Relaxed point defects in Mg3V2O8 (R-3m)

Each is one defect in a periodic cell, named by the atoms that it adds and removes. Nearby atoms may have rearranged, and its site needn't be the most stable one. Unless it was free, the lattice is the bulk crystal's, which may come from another functional.

O in place of one Mg atom (Mg17O49V12, charge -3, atomic moments summing to 0.8 μB), loosely relaxed in r2SCAN:
78
Lattice="-2.9959 1.7297 -9.152 -5.9918 -6.9188 -4.576 -8.9878 5.1891 0" pbc="T T T"
O -8.962 -3.357 -12.581
O -13.606 -0.933 -12.567
Mg -7.508 -4.339 -11.448
Mg -11.982 -1.756 -11.431
Mg -13.486 0.845 -11.366
O -11.914 -0.042 -10.454
O -5.963 0.007 -10.363
O -10.337 -2.585 -10.294
O -7.546 -2.552 -10.325
O -8.976 -0.181 -10.26
O -14.999 -0.111 -10.318
O -10.618 2.63 -10.309
O -13.397 2.674 -10.325
V -8.941 -1.795 -9.698
V -12.002 3.456 -9.728
V -11.726 -0.049 -8.649
V -5.982 -0.003 -8.569
V -9.008 5.182 -8.567
O -7.975 -4.292 -8.328
O -12.996 0.889 -8.299
O -11.918 -1.637 -7.97
O -5.988 -1.597 -8.004
O -10.366 0.796 -7.995
O -7.365 0.823 -7.98
O -4.571 0.777 -8.017
O -9.001 3.571 -7.99
O -10.403 5.962 -7.984
O -8.927 -1.777 -7.906
O -12.012 3.424 -7.932
O -6.033 3.464 -7.904
O -6 -4.299 -7.006
Mg -4.481 2.582 -6.986
Mg -7.397 -2.901 -6.937
Mg -10.467 -2.63 -6.867
Mg -13.477 -2.461 -6.885
Mg -13.57 2.285 -6.94
Mg -10.503 2.544 -6.871
Mg -12.014 5.127 -6.872
Mg -8.916 -0.046 -6.841
Mg -7.494 2.591 -6.837
O -3.081 1.674 -5.919
O -8.987 -3.619 -5.794
O -11.977 1.561 -5.792
O -5.992 1.6 -5.754
O -8.979 1.733 -5.775
O -10.398 4.355 -5.77
O -7.59 4.381 -5.758
O -10.482 -0.837 -5.727
O -7.397 -0.779 -5.73
O -4.594 -0.76 -5.737
O -13.189 -0.914 -5.615
O -5.969 -2.994 -5.427
V -5.999 -0.016 -5.164
V -9.005 5.177 -5.178
V -11.885 -0.036 -5.132
V -3.248 1.683 -4.108
V -8.997 1.751 -3.974
V -5.965 -3.382 -3.807
O -8.99 5.068 -3.455
O -9.003 0.143 -3.397
O -3.039 0.112 -3.39
O -7.608 2.545 -3.392
O -4.595 2.524 -3.425
O -10.389 2.551 -3.411
O -7.439 -2.645 -3.295
O -4.52 -2.597 -3.269
O -11.94 -0.003 -3.314
O -6.009 -0.013 -3.341
Mg -7.491 -0.877 -2.329
Mg -4.482 -0.842 -2.255
Mg -1.497 -0.735 -2.306
Mg -11.963 1.746 -2.285
Mg -6.054 1.728 -2.274
O -8.983 3.33 -1.155
O -6.018 3.452 -1.208
O -4.51 0.913 -1.145
O -1.789 0.824 -1.04
V -3.092 1.707 -0.571

O in place of one V atom (Mg18O49V11, charge +1), loosely relaxed in r2SCAN:
78
Lattice="-2.9959 1.7297 -9.152 -5.9918 -6.9188 -4.576 -8.9878 5.1891 0" pbc="T T T"
V -14.956 -1.741 -13.154
O -8.989 -3.304 -12.615
O -16.343 -0.94 -12.599
O -13.58 -0.919 -12.564
Mg -10.521 0.844 -11.452
Mg -7.48 -4.32 -11.423
Mg -12.002 -1.732 -11.442
Mg -13.49 0.869 -11.416
O -11.996 -0.01 -10.363
O -5.998 0.041 -10.425
O -10.404 -2.554 -10.32
O -7.604 -2.527 -10.313
O -9.033 -0.156 -10.294
O -14.987 -0.113 -10.293
O -10.607 2.6 -10.28
O -13.39 2.676 -10.296
V -9.011 -1.769 -9.721
V -11.984 3.439 -9.712
V -11.981 -0.013 -8.557
V -6.018 -0.005 -8.591
O -10.158 -4.51 -8.109
O -7.843 -4.52 -8.132
O -11.943 -1.624 -7.977
O -6.022 -1.612 -7.995
O -13.388 0.775 -7.975
O -10.605 0.807 -7.973
O -7.392 0.822 -8.008
O -4.628 0.787 -8.043
O -5.994 3.461 -7.988
O -8.991 3.574 -7.99
O -8.987 -1.726 -7.907
O -11.994 3.451 -7.911
Mg -13.427 -2.624 -6.885
Mg -4.511 -2.603 -6.88
Mg -8.987 0.04 -6.875
Mg -7.498 2.612 -6.868
Mg -4.508 2.601 -6.875
Mg -11.983 5.177 -6.852
Mg -10.46 -2.495 -6.773
Mg -7.494 -2.48 -6.788
Mg -14.877 -0.07 -6.776
Mg -10.494 2.6 -6.841
O -3.011 1.735 -6
O -8.965 -3.592 -5.8
O -11.919 -3.496 -5.839
O -6.03 -3.475 -5.849
O -8.984 1.745 -5.788
O -13.331 -0.846 -5.711
O -10.552 -0.764 -5.703
O -4.61 -0.799 -5.737
O -7.379 -0.748 -5.718
O -12.006 1.61 -5.717
O -5.988 1.636 -5.746
O -10.395 4.388 -5.719
O -7.616 4.396 -5.736
V -11.967 0.01 -5.135
V -5.971 0.038 -5.145
V -9.007 5.199 -5.142
V -6.001 -3.434 -4.014
V -8.974 1.736 -3.983
O -3.007 1.735 -3.827
O -3.002 0.407 -3.549
O -7.404 -2.656 -3.43
O -4.611 -2.627 -3.42
O -8.999 0.135 -3.4
O -7.559 2.506 -3.401
O -10.359 2.56 -3.401
O -11.982 0.012 -3.334
O -5.996 -0.001 -3.332
O -8.968 5.178 -3.329
Mg -2.998 -3.441 -2.307
Mg -4.596 -0.919 -2.212
Mg -6.065 1.659 -2.197
Mg -10.372 4.27 -2.197
O -4.37 0.912 -1.223
O -1.585 0.915 -1.222
O -8.926 3.319 -1.135
V -2.982 1.72 -0.632

O in place of one V atom (Mg18O49V11, charge -1), loosely relaxed in r2SCAN:
78
Lattice="-2.9959 1.7297 -9.152 -5.9918 -6.9188 -4.576 -8.9878 5.1891 0" pbc="T T T"
V -14.929 -1.758 -13.141
O -8.978 -3.224 -12.635
O -16.31 -0.961 -12.621
O -13.544 -0.917 -12.564
Mg -11.983 -1.72 -11.458
Mg -7.508 -4.332 -11.426
Mg -13.488 0.858 -11.441
O -8.987 -5.189 -10.681
O -11.987 0.013 -10.367
O -6.006 0.015 -10.425
O -10.41 -2.496 -10.341
O -7.595 -2.521 -10.329
O -14.965 -0.119 -10.311
O -8.99 -0.142 -10.314
O -13.375 2.673 -10.317
O -10.587 2.657 -10.311
V -9.002 -1.757 -9.738
V -11.977 3.462 -9.733
V -11.994 0.009 -8.562
V -6.069 -0.037 -8.602
O -4.691 0.738 -8.06
O -6.039 -1.654 -8.015
O -11.985 -1.59 -7.983
O -13.398 0.802 -7.981
O -10.602 0.814 -7.98
O -7.441 0.801 -8.004
O -8.976 3.541 -7.987
O -7.669 -4.607 -7.926
O -10.57 -4.274 -7.945
O -8.986 -1.729 -7.924
O -11.988 3.463 -7.929
O -5.982 3.453 -7.932
Mg -10.468 -2.639 -6.875
Mg -7.517 -2.594 -6.864
Mg -4.519 -2.582 -6.89
Mg -8.992 -0.003 -6.862
Mg -2.998 0.023 -6.852
Mg -10.484 2.605 -6.864
Mg -7.499 2.589 -6.883
Mg -14.955 -0.052 -6.802
Mg -4.498 2.597 -6.777
O -6.011 -3.455 -5.848
O -4.609 -0.812 -5.752
O -6.038 1.612 -5.765
O -9.001 1.727 -5.791
O -8.948 -3.605 -5.737
O -13.372 -0.828 -5.727
O -10.591 -0.81 -5.734
O -7.37 -0.791 -5.738
O -11.996 1.596 -5.739
O -10.378 4.373 -5.735
O -7.614 4.394 -5.742
V -11.984 -0.01 -5.157
V -5.976 0.023 -5.162
V -9.002 5.197 -5.15
V -5.997 -3.372 -4.025
V -8.999 1.737 -3.986
O -2.824 1.63 -3.746
O -7.408 -2.604 -3.426
O -4.58 -2.591 -3.439
O -11.988 0.002 -3.353
O -9.003 0.13 -3.405
O -2.843 0.303 -3.353
O -7.608 2.527 -3.407
O -10.388 2.556 -3.406
O -5.991 -0.001 -3.349
O -8.956 5.171 -3.335
Mg -3.018 -3.444 -2.316
Mg -7.49 -0.859 -2.287
Mg -4.512 -0.845 -2.286
Mg -5.944 1.737 -2.3
Mg -7.457 4.306 -2.289
Mg -10.428 4.327 -2.227
O -4.351 0.901 -1.163
O -8.963 3.343 -1.151
O -5.988 3.457 -1.2
O -1.544 0.889 -1.09
V -2.958 1.705 -0.585

O in place of one V atom (Mg18O49V11, charge -3), loosely relaxed in r2SCAN:
78
Lattice="-2.9959 1.7297 -9.152 -5.9918 -6.9188 -4.576 -8.9878 5.1891 0" pbc="T T T"
O -9.127 -3.164 -12.727
O -13.567 -0.953 -12.553
O -11.956 -3.463 -12.545
Mg -10.352 -4.296 -11.535
Mg -11.973 -1.731 -11.491
Mg -13.586 0.806 -11.477
O -8.865 -5.125 -10.804
O -12.02 0.003 -10.383
O -6.013 -0.01 -10.418
O -10.4 -2.496 -10.319
O -9.067 -0.06 -10.292
O -13.429 2.642 -10.334
O -10.639 2.643 -10.33
O -7.62 -2.429 -10.231
O -14.903 -0.2 -10.245
V -12.036 3.454 -9.76
Mg -7.608 -4.402 -9.678
V -9.043 -1.667 -9.714
V -11.944 -0.025 -8.579
V -6.016 0.011 -8.613
V -8.905 5.068 -8.631
O -10.316 5.759 -8.186
O -4.632 0.814 -8.103
O -11.968 -1.641 -8.005
O -5.93 -1.571 -8.011
O -13.28 0.808 -7.979
O -10.544 0.779 -8.003
O -7.428 0.784 -7.997
O -11.976 3.462 -7.96
O -8.937 3.46 -8.002
O -7.171 -4.159 -7.912
O -9 -1.716 -7.914
Mg -10.426 -2.728 -6.93
Mg -7.422 -2.599 -6.887
Mg -7.441 2.549 -6.906
Mg -13.459 2.624 -6.88
Mg -10.465 2.578 -6.906
Mg -11.908 5.28 -6.943
Mg -5.988 -5.139 -6.826
Mg -13.476 -2.592 -6.83
Mg -8.971 -0.027 -6.82
O -5.899 -3.341 -5.758
O -13.398 -0.818 -5.762
O -10.593 -0.843 -5.758
O -7.288 -0.754 -5.753
O -4.536 -0.775 -5.789
O -11.949 1.605 -5.774
O -5.958 1.646 -5.792
O -8.98 1.716 -5.797
O -10.339 4.338 -5.764
O -8.959 -3.577 -5.733
O -7.541 4.316 -5.75
V -11.984 -0.014 -5.184
V -5.885 0.063 -5.167
V -8.937 5.099 -5.156
V -6.036 -3.315 -3.995
O -3.689 1.321 -4.026
V -9.03 1.732 -3.996
O -7.483 -2.547 -3.419
O -11.924 0.045 -3.443
O -6.053 -0.014 -3.354
O -9.047 0.125 -3.419
O -7.64 2.523 -3.41
O -10.412 2.561 -3.439
O -8.972 5.143 -3.361
O -4.601 -2.6 -3.345
O -3.205 0.121 -3.271
O -4.494 2.364 -3.291
Mg -1.592 -0.776 -2.371
Mg -3.082 -3.486 -2.337
Mg -7.565 -0.851 -2.333
Mg -6.034 1.672 -2.277
Mg -4.572 -0.865 -2.244
O -5.963 3.411 -1.295
O -1.579 0.901 -1.173
O -9.038 3.319 -1.198
O -4.42 0.91 -1.061
V -2.976 1.716 -0.634

O in place of one V atom (Mg18O49V11, charge -2, atomic moments summing to 0.9 μB), loosely relaxed in r2SCAN:
78
Lattice="-2.9959 1.7297 -9.152 -5.9918 -6.9188 -4.576 -8.9878 5.1891 0" pbc="T T T"
O -9.109 -3.18 -12.698
O -13.564 -0.967 -12.575
O -11.949 -3.474 -12.548
Mg -10.352 -4.303 -11.498
Mg -11.979 -1.738 -11.487
Mg -13.567 0.805 -11.505
O -8.907 -5.15 -10.651
O -12.024 -0.006 -10.387
O -6.017 0.014 -10.428
O -10.403 -2.506 -10.317
O -7.612 -2.401 -10.258
O -14.876 -0.212 -10.277
O -9.08 -0.061 -10.292
O -13.433 2.645 -10.333
O -10.646 2.629 -10.323
Mg -7.488 -4.331 -9.783
V -12.04 3.446 -9.753
V -9.049 -1.666 -9.721
V -11.958 -0.025 -8.582
V -6.003 0.023 -8.615
V -8.918 5.07 -8.631
O -10.319 5.777 -8.163
O -4.617 0.825 -8.086
O -7.138 -4.139 -7.969
O -11.979 -1.645 -8.008
O -5.933 -1.558 -8.011
O -13.296 0.811 -7.986
O -10.56 0.778 -8.004
O -7.417 0.788 -8.003
O -11.985 3.467 -7.953
O -8.943 3.464 -8.006
O -9.015 -1.729 -7.925
Mg -5.98 -5.143 -6.852
Mg -10.464 -2.647 -6.88
Mg -7.435 -2.602 -6.901
Mg -7.449 2.545 -6.903
Mg -13.466 2.622 -6.87
Mg -10.475 2.575 -6.904
Mg -11.907 5.281 -6.913
Mg -8.989 -0.022 -6.838
O -8.982 -3.604 -5.789
O -5.925 -3.362 -5.761
O -13.409 -0.823 -5.762
O -10.605 -0.839 -5.757
O -7.349 -0.786 -5.769
O -4.569 -0.774 -5.767
O -11.966 1.606 -5.766
O -5.975 1.614 -5.773
O -8.985 1.712 -5.798
O -10.343 4.338 -5.762
O -7.544 4.3 -5.753
V -12.002 -0.011 -5.179
V -5.953 0.02 -5.177
V -8.935 5.091 -5.165
V -6.035 -3.332 -3.994
V -9.027 1.731 -3.999
O -3.295 1.549 -3.665
O -7.481 -2.568 -3.422
O -4.604 -2.578 -3.364
O -11.938 0.041 -3.438
O -6.066 -0.02 -3.362
O -9.045 0.125 -3.425
O -3.265 0.168 -3.376
O -4.465 2.277 -3.375
O -7.626 2.513 -3.416
O -10.412 2.565 -3.442
O -8.984 5.142 -3.371
Mg -3.075 -3.468 -2.359
Mg -7.576 -0.864 -2.332
Mg -1.547 -0.828 -2.336
Mg -6.056 1.652 -2.261
Mg -7.493 4.322 -2.259
Mg -4.597 -0.873 -2.233
O -5.969 3.395 -1.306
O -1.607 0.902 -1.235
O -9.033 3.314 -1.196
O -4.411 0.908 -1.107
V -2.981 1.711 -0.626

Mg in place of one O atom (Mg19O47V12, charge +2), loosely relaxed in r2SCAN:
78
Lattice="-2.9959 1.7297 -9.152 -5.9918 -6.9188 -4.576 -8.9878 5.1891 0" pbc="T T T"
V -14.932 -1.694 -13.152
O -9.015 -3.294 -12.573
O -16.323 -0.92 -12.579
O -13.467 -0.838 -12.609
O -11.988 -3.418 -12.526
Mg -7.496 -4.326 -11.428
Mg -5.994 -1.724 -11.429
Mg -11.987 -1.761 -11.286
Mg -13.526 0.89 -11.278
Mg -10.46 0.882 -11.286
O -5.982 0.013 -10.403
O -10.376 -2.56 -10.313
O -7.579 -2.544 -10.308
O -14.999 -0.147 -10.297
O -8.961 -0.114 -10.313
O -11.987 0.001 -10.301
O -13.367 2.685 -10.297
O -10.583 2.668 -10.302
V -8.976 -1.738 -9.778
V -11.975 3.482 -9.718
V -5.949 0.035 -8.602
V -12.008 0.015 -8.501
O -7.624 -4.415 -8.004
O -9.01 -1.717 -7.972
O -5.982 -1.566 -8.004
O -13.412 0.825 -7.98
O -4.558 0.821 -8.014
O -7.327 0.882 -8.042
O -8.969 3.631 -7.99
O -11.99 -1.599 -7.929
O -10.599 0.806 -7.932
O -11.981 3.471 -7.918
Mg -10.521 -2.719 -7.106
Mg -8.897 0.094 -7.109
Mg -7.461 -2.612 -7.033
Mg -5.997 -5.195 -6.858
Mg -4.491 -2.588 -6.857
Mg -7.492 2.627 -6.864
Mg -4.501 2.579 -6.889
Mg -11.975 5.187 -6.875
Mg -13.497 -2.582 -6.819
Mg -10.505 2.601 -6.819
O -11.951 -3.451 -5.799
O -9.017 -3.425 -5.752
O -6.034 -3.436 -5.801
O -7.537 -0.856 -5.753
O -6.027 1.573 -5.751
O -8.977 1.697 -5.8
O -3.002 1.714 -5.826
O -7.644 -5.941 -5.734
O -13.427 -0.816 -5.727
O -4.67 -0.79 -5.733
O -11.996 1.651 -5.727
O -10.396 4.378 -5.729
O -7.603 4.37 -5.725
V -9.007 -5.12 -5.169
V -6.063 -0.02 -5.169
V -12.128 0.079 -5.071
V -9.005 5.167 -5.142
Mg -8.949 -1.752 -4.562
V -6.03 -3.436 -4.009
V -8.995 1.67 -4.001
V -3.004 1.678 -4.026
O -9.005 -0.026 -3.457
O -4.426 2.448 -3.466
O -4.648 -2.654 -3.422
O -7.487 -2.595 -3.422
O -6.03 -0.017 -3.374
O -2.992 0.08 -3.438
O -10.359 2.489 -3.428
O -7.628 2.49 -3.415
O -11.981 -0.002 -3.286
O -8.996 5.181 -3.342
Mg -4.484 -0.851 -2.313
Mg -6.021 1.716 -2.288
Mg -10.48 4.317 -2.299
O -4.378 0.975 -1.175
O -8.988 3.351 -1.152

Mg in place of one O atom (Mg19O47V12, charge +3, atomic moments summing to 0.8 μB), loosely relaxed in r2SCAN:
78
Lattice="-2.9959 1.7297 -9.152 -5.9918 -6.9188 -4.576 -8.9878 5.1891 0" pbc="T T T"
V -14.913 -1.674 -13.169
O -8.991 -3.295 -12.569
O -16.299 -0.903 -12.595
O -13.449 -0.795 -12.635
O -11.979 -3.4 -12.528
Mg -7.492 -4.333 -11.383
Mg -5.986 -1.723 -11.384
Mg -11.978 -1.766 -11.259
Mg -13.511 0.882 -11.272
Mg -10.451 0.877 -11.259
O -5.969 0.021 -10.408
O -10.37 -2.572 -10.292
O -7.575 -2.547 -10.286
O -14.987 -0.146 -10.295
O -8.949 -0.114 -10.292
O -11.975 -0.006 -10.262
O -13.363 2.674 -10.295
O -10.579 2.659 -10.295
V -8.973 -1.74 -9.769
V -11.972 3.479 -9.721
V -5.922 0.053 -8.613
V -11.999 0.01 -8.467
O -7.284 0.934 -8.07
O -7.646 -4.412 -8.014
O -9.03 -1.706 -7.957
O -5.996 -1.549 -8.014
O -13.401 0.819 -7.961
O -4.528 0.825 -8.026
O -8.951 3.658 -8
O -11.979 -1.597 -7.865
O -10.596 0.796 -7.868
O -11.98 3.469 -7.923
Mg -10.511 -2.804 -7.186
Mg -8.818 0.126 -7.187
Mg -7.468 -2.607 -7.045
Mg -6.044 -5.183 -6.888
Mg -4.525 -2.554 -6.887
Mg -7.485 2.646 -6.859
Mg -4.495 2.574 -6.897
Mg -11.966 5.187 -6.889
Mg -10.499 2.622 -6.827
O -11.941 -3.426 -5.819
O -9.033 -3.408 -5.765
O -6.043 -3.43 -5.796
O -7.559 -0.851 -5.766
O -6.033 1.57 -5.754
O -8.995 1.676 -5.819
O -3.003 1.699 -5.832
O -7.658 -5.93 -5.739
O -13.494 -0.786 -5.709
O -4.686 -0.784 -5.738
O -12.056 1.693 -5.708
O -10.389 4.38 -5.74
O -7.593 4.37 -5.719
V -9.017 -5.111 -5.169
V -6.075 -0.017 -5.17
V -9 5.166 -5.146
V -12.274 0.163 -5.022
Mg -8.846 -1.812 -4.527
V -6.028 -3.438 -4
V -9.002 1.646 -4.018
V -3.006 1.645 -4.037
O -9.034 -0.062 -3.485
O -2.98 0.051 -3.451
O -4.45 2.383 -3.494
O -4.635 -2.674 -3.417
O -7.466 -2.607 -3.372
O -6.04 -0.034 -3.376
O -10.363 2.46 -3.443
O -7.642 2.462 -3.424
O -12.001 0.01 -3.276
O -8.995 5.18 -3.347
Mg -4.477 -0.853 -2.321
Mg -6.035 1.7 -2.283
Mg -10.476 4.309 -2.313
Mg -7.521 4.322 -2.252
O -4.38 0.981 -1.178
O -8.987 3.345 -1.162

Mg in place of one O atom (Mg19O47V12, charge +1, atomic moments summing to 0.9 μB), loosely relaxed in r2SCAN:
78
Lattice="-2.9959 1.7297 -9.152 -5.9918 -6.9188 -4.576 -8.9878 5.1891 0" pbc="T T T"
V -14.935 -1.695 -13.148
O -9.02 -3.313 -12.564
O -16.333 -0.916 -12.575
O -13.461 -0.831 -12.606
O -11.991 -3.419 -12.523
Mg -7.503 -4.324 -11.435
Mg -6.001 -1.719 -11.435
Mg -11.982 -1.76 -11.301
Mg -13.52 0.887 -11.295
Mg -10.456 0.879 -11.305
O -5.984 0.014 -10.402
O -10.38 -2.56 -10.307
O -7.58 -2.545 -10.304
O -15 -0.14 -10.298
O -8.965 -0.115 -10.307
O -11.985 0.001 -10.298
O -13.374 2.682 -10.297
O -10.591 2.662 -10.3
V -8.979 -1.738 -9.774
V -11.98 3.478 -9.72
V -5.952 0.032 -8.602
V -12.004 0.014 -8.5
O -7.621 -4.408 -8.007
O -9.014 -1.715 -7.969
O -5.984 -1.571 -8.01
O -13.408 0.825 -7.981
O -4.558 0.816 -8.019
O -7.331 0.878 -8.045
O -8.964 3.622 -7.987
O -11.985 -1.602 -7.931
O -10.592 0.802 -7.935
O -11.98 3.466 -7.921
Mg -10.519 -2.722 -7.09
Mg -8.889 0.093 -7.09
Mg -7.463 -2.606 -7.013
Mg -7.488 2.627 -6.862
Mg -4.51 2.578 -6.89
Mg -11.982 5.185 -6.873
Mg -6.003 -5.192 -6.849
Mg -4.495 -2.583 -6.844
Mg -10.498 2.602 -6.823
O -11.955 -3.455 -5.805
O -9.022 -3.417 -5.757
O -6.033 -3.441 -5.807
O -7.55 -0.86 -5.762
O -6.033 1.601 -5.755
O -8.98 1.703 -5.805
O -3.003 1.715 -5.825
O -7.631 -5.949 -5.743
O -13.429 -0.824 -5.736
O -4.646 -0.804 -5.741
O -11.99 1.652 -5.737
O -10.394 4.381 -5.731
O -7.601 4.382 -5.725
V -9.008 -5.129 -5.178
V -6.049 -0.011 -5.184
V -12.145 0.087 -5.066
V -9.004 5.173 -5.143
Mg -8.932 -1.758 -4.557
V -6.021 -3.443 -3.999
V -8.997 1.674 -3.996
V -3.002 1.682 -4.026
O -9.009 -0.034 -3.45
O -4.422 2.454 -3.466
O -7.49 -2.595 -3.409
O -4.635 -2.643 -3.411
O -6.028 -0.015 -3.365
O -2.986 0.084 -3.441
O -10.372 2.494 -3.424
O -7.621 2.494 -3.41
O -11.983 -0.001 -3.281
O -8.994 5.183 -3.344
Mg -4.488 -0.846 -2.32
Mg -6.019 1.709 -2.292
Mg -10.482 4.32 -2.299
Mg -7.503 4.33 -2.246
O -4.391 0.965 -1.179
O -8.991 3.349 -1.152

V in place of one O atom (Mg18O47V13, charge +1, atomic moments summing to 3.5 μB), loosely relaxed in r2SCAN:
78
Lattice="-2.9959 1.7297 -9.152 -5.9918 -6.9188 -4.576 -8.9878 5.1891 0" pbc="T T T"
V -14.953 -1.707 -13.152
O -9.022 -3.298 -12.567
O -16.346 -0.907 -12.567
O -13.463 -0.827 -12.6
O -11.987 -3.426 -12.511
Mg -7.512 -4.324 -11.448
Mg -11.993 -1.754 -11.322
Mg -13.526 0.886 -11.276
Mg -10.468 0.884 -11.323
O -5.991 0.01 -10.395
O -10.384 -2.543 -10.327
O -7.581 -2.544 -10.316
O -15.004 -0.137 -10.295
O -8.98 -0.118 -10.329
O -11.983 0.001 -10.298
O -13.379 2.681 -10.298
O -10.6 2.66 -10.304
V -8.978 -1.737 -9.782
V -11.984 3.477 -9.718
V -5.954 0.025 -8.595
V -11.999 0.012 -8.5
O -7.615 -4.406 -7.998
O -9.004 -1.721 -7.98
O -5.984 -1.577 -7.999
O -13.4 0.819 -7.969
O -4.563 0.814 -8.015
O -7.336 0.86 -8.036
O -8.97 3.607 -7.985
O -11.976 -1.599 -7.924
O -10.589 0.796 -7.928
O -11.98 3.459 -7.916
Mg -10.509 -2.712 -7.067
Mg -8.895 0.078 -7.068
Mg -7.462 -2.609 -7.007
Mg -7.486 2.621 -6.866
Mg -4.509 2.58 -6.885
Mg -11.979 5.187 -6.871
Mg -6.002 -5.2 -6.84
Mg -4.489 -2.584 -6.837
Mg -10.479 2.611 -6.838
O -11.958 -3.459 -5.819
O -6.023 -3.444 -5.81
O -6.021 1.598 -5.759
O -8.973 1.708 -5.816
O -3.003 1.721 -5.82
O -7.617 -5.961 -5.743
O -9.02 -3.419 -5.725
O -7.54 -0.858 -5.73
O -13.39 -0.825 -5.724
O -4.637 -0.809 -5.742
O -11.966 1.62 -5.725
O -10.395 4.379 -5.724
O -7.603 4.387 -5.727
V -9.006 -5.148 -5.166
V -6.032 -0.007 -5.169
V -12.079 0.049 -5.076
V -9.005 5.175 -5.142
V -9.036 -1.702 -4.613
V -6.038 -3.429 -4.009
V -8.996 1.692 -4.004
V -2.997 1.687 -4.02
O -7.534 -2.568 -3.478
O -9.015 -0.032 -3.455
O -4.411 2.466 -3.459
O -4.645 -2.645 -3.414
O -6.024 -0.01 -3.358
O -2.987 0.087 -3.44
O -10.378 2.503 -3.413
O -7.614 2.504 -3.409
O -11.981 -0.002 -3.289
O -8.986 5.184 -3.34
Mg -3.007 -3.441 -2.295
Mg -4.49 -0.843 -2.312
Mg -6.014 1.714 -2.288
Mg -10.483 4.322 -2.293
Mg -7.502 4.311 -2.259
O -4.395 0.957 -1.186
O -8.991 3.349 -1.146

V in place of one O atom (Mg18O47V13, charge +3, atomic moments summing to 1.7 μB), loosely relaxed in r2SCAN:
78
Lattice="-2.9959 1.7297 -9.152 -5.9918 -6.9188 -4.576 -8.9878 5.1891 0" pbc="T T T"
V -14.936 -1.683 -13.173
O -9.006 -3.295 -12.579
O -16.318 -0.914 -12.598
O -13.444 -0.787 -12.627
O -11.987 -3.42 -12.516
Mg -7.507 -4.32 -11.418
Mg -6.004 -1.717 -11.419
Mg -11.982 -1.763 -11.27
Mg -10.455 0.879 -11.27
Mg -13.533 0.895 -11.226
O -5.979 0.015 -10.396
O -10.371 -2.558 -10.328
O -7.571 -2.549 -10.307
O -15.009 -0.15 -10.308
O -8.961 -0.121 -10.328
O -11.979 -0.003 -10.284
O -13.37 2.695 -10.307
O -10.59 2.67 -10.313
V -8.97 -1.742 -9.785
V -11.976 3.489 -9.723
V -5.946 0.04 -8.596
V -11.998 0.01 -8.485
O -7.63 -4.419 -7.993
O -9.004 -1.72 -7.985
O -5.982 -1.559 -7.993
O -13.401 0.819 -7.975
O -4.555 0.823 -8.009
O -7.323 0.884 -8.03
O -8.961 3.654 -8.007
O -11.98 -1.601 -7.902
O -10.593 0.799 -7.904
O -11.98 3.47 -7.921
Mg -10.501 -2.727 -7.11
Mg -7.455 -2.615 -7.05
Mg -8.881 0.079 -7.11
Mg -6.007 -5.192 -6.871
Mg -4.499 -2.582 -6.871
Mg -7.487 2.623 -6.863
Mg -4.494 2.576 -6.885
Mg -11.981 5.186 -6.872
Mg -10.5 2.614 -6.838
O -11.959 -3.446 -5.811
O -6.025 -3.441 -5.809
O -8.986 1.702 -5.81
O -3.003 1.709 -5.821
O -7.639 -5.94 -5.723
O -9.015 -3.4 -5.721
O -7.558 -0.872 -5.721
O -13.418 -0.806 -5.714
O -4.669 -0.797 -5.722
O -12 1.638 -5.714
O -6.028 1.563 -5.736
O -10.397 4.374 -5.738
O -7.608 4.375 -5.737
V -8.999 -5.128 -5.151
V -6.052 -0.023 -5.151
V -12.127 0.078 -5.064
V -9.011 5.165 -5.147
V -8.992 -1.728 -4.58
V -6.026 -3.439 -4.02
V -9.006 1.67 -4.02
V -3.006 1.671 -4.021
O -7.516 -2.578 -3.474
O -9.036 -0.069 -3.475
O -4.426 2.442 -3.454
O -4.643 -2.662 -3.427
O -6.028 -0.018 -3.364
O -2.992 0.075 -3.434
O -10.362 2.483 -3.444
O -7.642 2.473 -3.43
O -11.984 0 -3.291
O -8.996 5.181 -3.346
Mg -4.478 -0.856 -2.309
Mg -6.015 1.713 -2.288
Mg -10.482 4.322 -2.296
Mg -7.514 4.326 -2.264
O -4.371 0.979 -1.161
O -8.985 3.355 -1.16
